Relaxed structures from a DFT study of the ligand transfer F* + Hacac → acac* + HF, which hands acac to a top Al atom (originally bonded to 4 F and 2 O) on amorphous AlOF

They can include metastable forms and reference structures, such as a clean host or a free molecule. Learned potentials proposed many of the starting structures, and made any amorphous part.

A slab (Al36C5F36H8O38), relaxed in r2SCAN+rVV10 with the first 50 atoms held:
123
Lattice="11.8 0 0 0 11.8 0 0 0 27.5" pbc="T T F"
F 10.697 7.894 6
F 9.956 0.698 6.312
F 0.081 10.541 6.388
F 7.578 2.884 6.626
F 10.168 3.12 6.922
Al 11.182 9.065 7.038
F 0.736 4.896 7.112
F 4.406 11.67 7.09
F 0.494 1.266 7.216
F 5.581 4.692 7.21
Al 8.903 1.732 7.39
Al 10.992 11.716 7.613
F 3.149 5.864 7.743
O 7.801 0.434 7.751
O 10.007 10.14 7.834
Al 11.315 3.894 7.93
F 7.989 8.231 7.868
F 2.638 10.022 7.952
Al 6.657 3.512 8.078
O 0.449 8.503 8.326
O 5.63 2.116 8.474
Al 1.987 4.706 8.517
Al 3.735 11.307 8.586
O 10.121 1.186 8.706
Al 4.669 5.369 8.722
Al 6.506 0.613 8.793
F 8.25 3.054 8.789
O 0.904 3.211 8.783
F 10.396 4.955 8.819
Al 1.187 1.349 8.881
O 0.516 11.398 8.9
O 2.969 1.115 9.017
O 3.532 3.892 8.958
O 5.281 7.063 9.12
Al 8.951 9.459 9.069
Al 6.886 7.761 9.151
Al 1.305 9.852 9.228
F 1.041 6.029 9.378
O 5.343 11.234 9.398
Al 4.187 2.355 9.492
O 6.14 4.533 9.494
Al 11.675 7.544 9.806
O 9.956 8.141 9.762
O 7.263 9.385 9.835
O 7.86 6.577 10.014
F 2.766 10.49 10.148
Al 9.255 0.782 10.188
F 3.42 5.972 10.242
F 9.342 10.8 10.253
O 7.462 0.971 10.381
F 0.828 1.461 10.614
O 0.741 8.889 10.705
Al 5.931 10.294 10.816
Al 7.002 5.26 10.889
Al 4.44 7.222 10.896
O 4.905 8.908 11.014
O 4.947 2.049 11.096
Al 9.284 7.044 11.058
O 11.015 6.387 11.184
Al 6.705 2.126 11.518
O 10.013 1.233 11.628
F 2.421 3.449 11.746
F 11.78 3.526 11.711
O 7.507 3.683 11.693
O 5.626 6.104 11.674
O 4.722 11.16 12.001
F 2.648 1.055 12.221
Al 1.132 2.185 12.166
O 3.181 7.812 12.18
Al 11.639 5.18 12.297
O 8.282 5.936 12.301
Al 3.744 9.606 12.269
O 9.176 8.21 12.42
Al 0.643 9.355 12.384
F 6.974 9.933 12.392
Al 4.529 1.055 12.637
O 2.109 10.243 12.829
Al 10.583 0.232 12.871
O 10.96 10.227 12.865
O 0.429 0.8 13.148
O 6.377 1.28 13.065
O 1.355 5.397 13.131
Al 8.356 4.377 13.213
F 10.255 4.663 13.231
F 0.722 7.891 13.286
Al 9.273 9.738 13.325
Al 5.471 5.992 13.421
Al 2.399 6.84 13.441
F 4.061 2.787 13.499
Al 2.761 4.103 13.531
O 3.794 5.563 13.509
Al 8.197 7.262 13.657
O 8.987 11.523 13.657
F 1.466 2.876 13.808
Al 1.913 11.733 13.783
F 6.594 4.715 13.89
O 6.387 7.442 13.861
F 4.693 9.35 13.851
F 8.573 2.914 14.041
Al 6.46 9.25 14.016
F 3.628 0.384 14.176
Al 7.493 0.568 14.243
O 8.197 8.944 14.5
F 8.687 5.987 14.722
F 6.499 10.903 14.692
F 2.606 7.4 15.005
F 1.404 11.343 15.318
O 2.848 4.19 15.473
H 4.049 5.373 15.702
F 7.562 1.203 15.771
O 5.008 5.5 15.947
H 1.39 2.25 16.177
C 3.249 3.299 16.305
H 2.804 1.221 16.501
H 7.339 3.595 16.456
C 5.408 4.414 16.589
C 2.341 2.189 16.698
H 7.311 5.349 16.771
C 4.542 3.372 16.852
C 6.829 4.401 16.994
H 4.902 2.554 17.459
H 2.169 2.234 17.777
H 6.917 4.172 18.057

A slab (Al36C5F36H8O38), relaxed in r2SCAN+rVV10 with the first 50 atoms held:
123
Lattice="11.8 0 0 0 11.8 0 0 0 27.5" pbc="T T F"
F 10.697 7.894 6
F 9.956 0.698 6.312
F 0.081 10.541 6.388
F 7.578 2.884 6.626
F 10.168 3.12 6.922
Al 11.182 9.065 7.038
F 0.736 4.896 7.112
F 4.406 11.67 7.09
F 0.494 1.266 7.216
F 5.581 4.692 7.21
Al 8.903 1.732 7.39
Al 10.992 11.716 7.613
F 3.149 5.864 7.743
O 7.801 0.434 7.751
O 10.007 10.14 7.834
Al 11.315 3.894 7.93
F 7.989 8.231 7.868
F 2.638 10.022 7.952
Al 6.657 3.512 8.078
O 0.449 8.503 8.326
O 5.63 2.116 8.474
Al 1.987 4.706 8.517
Al 3.735 11.307 8.586
O 10.121 1.186 8.706
Al 4.669 5.369 8.722
Al 6.506 0.613 8.793
F 8.25 3.054 8.789
O 0.904 3.211 8.783
F 10.396 4.955 8.819
Al 1.187 1.349 8.881
O 0.516 11.398 8.9
O 2.969 1.115 9.017
O 3.532 3.892 8.958
O 5.281 7.063 9.12
Al 8.951 9.459 9.069
Al 6.886 7.761 9.151
Al 1.305 9.852 9.228
F 1.041 6.029 9.378
O 5.343 11.234 9.398
Al 4.187 2.355 9.492
O 6.14 4.533 9.494
Al 11.675 7.544 9.806
O 9.956 8.141 9.762
O 7.263 9.385 9.835
O 7.86 6.577 10.014
F 2.766 10.49 10.148
Al 9.255 0.782 10.188
F 3.42 5.972 10.242
F 9.342 10.8 10.253
O 7.462 0.971 10.381
F 0.817 1.437 10.611
O 0.736 8.897 10.707
Al 5.933 10.284 10.813
Al 6.982 5.28 10.9
Al 4.46 7.194 10.95
O 4.924 8.891 11.037
O 4.94 2.051 11.091
Al 9.277 7.05 11.059
O 11.003 6.386 11.17
Al 6.698 2.129 11.495
O 10.039 1.245 11.61
F 2.4 3.423 11.619
O 7.528 3.673 11.621
F 11.765 3.511 11.694
O 5.639 6.085 11.764
O 4.712 11.16 11.987
F 2.64 1.069 12.222
Al 1.106 2.171 12.153
O 3.154 7.839 12.166
Al 11.608 5.172 12.262
O 8.335 5.926 12.313
Al 3.745 9.608 12.268
O 9.167 8.241 12.394
Al 0.643 9.372 12.384
F 6.979 9.971 12.378
Al 4.541 1.045 12.621
Al 10.584 0.256 12.874
O 2.108 10.261 12.85
O 10.966 10.254 12.861
O 6.368 1.303 13.05
O 1.352 5.4 13.023
Al 8.395 4.3 13.102
O 0.429 0.83 13.177
F 10.26 4.617 13.234
Al 2.772 4.132 13.279
F 0.711 7.9 13.279
Al 9.27 9.77 13.299
O 3.765 5.571 13.409
Al 2.374 6.847 13.398
F 4.055 2.861 13.45
Al 5.489 5.96 13.597
O 8.99 11.559 13.64
Al 8.229 7.293 13.662
F 1.529 2.936 13.767
F 4.702 9.358 13.847
Al 1.933 11.762 13.789
F 8.611 2.81 13.91
F 6.743 4.684 13.856
O 6.422 7.462 13.865
Al 6.476 9.271 14.009
F 3.658 0.43 14.16
Al 7.503 0.611 14.227
O 8.209 9.001 14.483
F 6.502 10.942 14.668
F 8.868 6.199 14.792
F 2.566 7.328 14.99
F 1.465 11.465 15.357
H 3.558 5.15 15.466
O 2.876 4.411 15.551
O 5.133 5.544 15.56
F 7.553 1.258 15.752
H 2.154 1.858 16.017
C 3.377 3.542 16.442
H 7.415 3.672 16.362
C 5.556 4.657 16.372
H 7.543 5.451 16.414
C 6.983 4.593 16.772
C 2.447 2.48 16.864
C 4.66 3.683 16.895
H 1.529 2.932 17.248
H 2.894 1.841 17.62
H 5.038 2.966 17.608
H 7.056 4.505 17.858

A slab (Al36C5F36H8O38), relaxed in r2SCAN+rVV10 with the first 50 atoms held:
123
Lattice="11.8 0 0 0 11.8 0 0 0 27.5" pbc="T T F"
F 10.697 7.894 6
F 9.956 0.698 6.312
F 0.081 10.541 6.388
F 7.578 2.884 6.626
F 10.168 3.12 6.922
Al 11.182 9.065 7.038
F 0.736 4.896 7.112
F 4.406 11.67 7.09
F 0.494 1.266 7.216
F 5.581 4.692 7.21
Al 8.903 1.732 7.39
Al 10.992 11.716 7.613
F 3.149 5.864 7.743
O 7.801 0.434 7.751
O 10.007 10.14 7.834
Al 11.315 3.894 7.93
F 7.989 8.231 7.868
F 2.638 10.022 7.952
Al 6.657 3.512 8.078
O 0.449 8.503 8.326
O 5.63 2.116 8.474
Al 1.987 4.706 8.517
Al 3.735 11.307 8.586
O 10.121 1.186 8.706
Al 4.669 5.369 8.722
Al 6.506 0.613 8.793
F 8.25 3.054 8.789
O 0.904 3.211 8.783
F 10.396 4.955 8.819
Al 1.187 1.349 8.881
O 0.516 11.398 8.9
O 2.969 1.115 9.017
O 3.532 3.892 8.958
O 5.281 7.063 9.12
Al 8.951 9.459 9.069
Al 6.886 7.761 9.151
Al 1.305 9.852 9.228
F 1.041 6.029 9.378
O 5.343 11.234 9.398
Al 4.187 2.355 9.492
O 6.14 4.533 9.494
Al 11.675 7.544 9.806
O 9.956 8.141 9.762
O 7.263 9.385 9.835
O 7.86 6.577 10.014
F 2.766 10.49 10.148
Al 9.255 0.782 10.188
F 3.42 5.972 10.242
F 9.342 10.8 10.253
O 7.462 0.971 10.381
F 0.83 1.46 10.612
O 0.749 8.888 10.704
Al 5.927 10.29 10.814
Al 7.004 5.256 10.891
Al 4.434 7.225 10.889
O 4.892 8.908 11.009
O 4.951 2.042 11.096
Al 9.285 7.04 11.056
O 11.017 6.386 11.176
Al 6.709 2.125 11.527
O 10.023 1.233 11.623
F 11.786 3.533 11.7
O 7.486 3.692 11.723
O 5.613 6.098 11.662
F 2.433 3.452 11.752
O 4.727 11.152 11.998
F 2.65 1.057 12.223
Al 1.133 2.186 12.161
O 3.196 7.8 12.208
Al 11.653 5.187 12.287
O 8.269 5.936 12.302
Al 3.748 9.603 12.283
O 9.18 8.199 12.423
Al 0.648 9.353 12.385
F 6.968 9.91 12.392
Al 4.54 1.045 12.636
Al 10.586 0.225 12.863
O 2.111 10.238 12.854
O 10.966 10.219 12.866
O 0.434 0.789 13.142
O 6.386 1.27 13.07
O 1.373 5.398 13.127
F 10.279 4.692 13.242
Al 8.337 4.4 13.259
F 0.7 7.877 13.264
Al 9.279 9.729 13.322
Al 5.465 6 13.396
F 4.074 2.791 13.496
Al 2.777 4.105 13.548
Al 2.409 6.837 13.474
O 3.808 5.574 13.607
O 8.986 11.507 13.633
Al 8.194 7.254 13.658
F 1.446 2.878 13.793
Al 1.929 11.749 13.789
F 6.556 4.738 13.939
O 6.381 7.436 13.873
F 4.695 9.346 13.861
F 8.593 2.922 14.038
Al 6.464 9.247 14.022
F 3.656 0.369 14.153
Al 7.506 0.557 14.248
O 8.203 8.931 14.5
F 8.671 5.943 14.701
F 6.503 10.894 14.693
F 2.491 7.441 15.033
F 1.47 11.449 15.364
O 2.82 4.019 15.451
H 0.088 4.47 15.507
F 7.661 1.144 15.778
H 3.932 2.811 15.858
H 1.056 5.775 16.191
C 0.732 4.743 16.349
O 4.106 2.027 16.441
C 1.92 3.849 16.355
C 3.101 1.913 17.266
C 2.057 2.828 17.301
H 0.153 4.656 17.265
H 2.815 11.665 17.496
H 1.279 2.688 18.036
C 3.149 0.705 18.116
H 4.173 0.503 18.43
H 2.488 0.788 18.974

A slab (Al36C5F35H7O38), relaxed in r2SCAN+rVV10 with the first 50 atoms held:
121
Lattice="11.8 0 0 0 11.8 0 0 0 27.5" pbc="T T F"
F 10.697 7.894 6
F 9.956 0.698 6.312
F 0.081 10.541 6.388
F 7.578 2.884 6.626
F 10.168 3.12 6.922
Al 11.182 9.065 7.038
F 0.736 4.896 7.112
F 4.406 11.67 7.09
F 0.494 1.266 7.216
F 5.581 4.692 7.21
Al 8.903 1.732 7.39
Al 10.992 11.716 7.613
F 3.149 5.864 7.743
O 7.801 0.434 7.751
O 10.007 10.14 7.834
Al 11.315 3.894 7.93
F 7.989 8.231 7.868
F 2.638 10.022 7.952
Al 6.657 3.512 8.078
O 0.449 8.503 8.326
O 5.63 2.116 8.474
Al 1.987 4.706 8.517
Al 3.735 11.307 8.586
O 10.121 1.186 8.706
Al 4.669 5.369 8.722
Al 6.506 0.613 8.793
F 8.25 3.054 8.789
O 0.904 3.211 8.783
F 10.396 4.955 8.819
Al 1.187 1.349 8.881
O 0.516 11.398 8.9
O 2.969 1.115 9.017
O 3.532 3.892 8.958
O 5.281 7.063 9.12
Al 8.951 9.459 9.069
Al 6.886 7.761 9.151
Al 1.305 9.852 9.228
F 1.041 6.029 9.378
O 5.343 11.234 9.398
Al 4.187 2.355 9.492
O 6.14 4.533 9.494
Al 11.675 7.544 9.806
O 9.956 8.141 9.762
O 7.263 9.385 9.835
O 7.86 6.577 10.014
F 2.766 10.49 10.148
Al 9.255 0.782 10.188
F 3.42 5.972 10.242
F 9.342 10.8 10.253
O 7.462 0.971 10.381
F 0.767 1.438 10.602
O 0.829 8.826 10.682
Al 5.922 10.293 10.812
Al 6.987 5.27 10.915
Al 4.421 7.245 10.864
O 4.853 8.929 10.976
O 4.987 2.053 11.088
Al 9.269 7.101 11.089
O 10.965 6.362 11.167
F 2.404 3.441 11.514
O 9.978 1.281 11.641
Al 6.738 2.118 11.551
O 5.549 6.076 11.65
F 11.775 3.468 11.754
O 7.492 3.702 11.846
O 4.695 11.17 11.986
F 2.667 1.109 12.108
Al 1.135 2.124 12.154
Al 11.573 5.141 12.247
O 3.244 7.768 12.249
O 8.179 6.012 12.329
Al 0.676 9.346 12.343
Al 3.733 9.616 12.273
F 6.866 9.952 12.369
O 9.226 8.227 12.481
Al 4.518 1.048 12.597
O 11.042 10.267 12.605
Al 10.601 0.172 12.777
O 2.118 10.244 12.849
O 1.358 5.385 12.956
O 6.436 1.235 13.081
Al 2.802 4.139 13.113
O 0.443 0.819 13.186
F 10.156 4.579 13.172
F 0.735 7.847 13.197
Al 8.256 4.543 13.348
F 4.096 2.891 13.354
Al 5.331 6.091 13.376
Al 2.32 6.851 13.469
Al 8.11 7.387 13.612
Al 9.592 9.604 13.644
O 9.078 11.392 13.596
F 1.635 2.956 13.745
O 3.711 5.532 13.666
O 6.273 7.495 13.822
F 4.614 9.405 13.873
Al 1.874 11.693 13.863
F 6.411 4.874 13.958
Al 6.383 9.295 13.987
Al 7.568 0.344 14.149
F 3.574 0.475 14.126
O 8.056 8.978 14.487
O 8.171 3.403 14.745
O 8.721 6.051 14.705
F 6.395 10.924 14.706
F 10.646 9.084 14.859
F 2.447 7.4 15.037
F 1.437 11.341 15.411
F 8.021 0.913 15.635
H 6.152 2.416 15.965
C 7.855 3.698 15.951
C 8.836 5.945 16.022
H 10.292 7.443 16.34
C 8.422 4.794 16.637
H 8.673 7.98 16.592
C 6.799 2.933 16.668
C 9.332 7.123 16.758
H 7.247 2.185 17.323
H 6.222 3.626 17.281
H 8.34 4.805 17.715
H 9.425 6.913 17.82
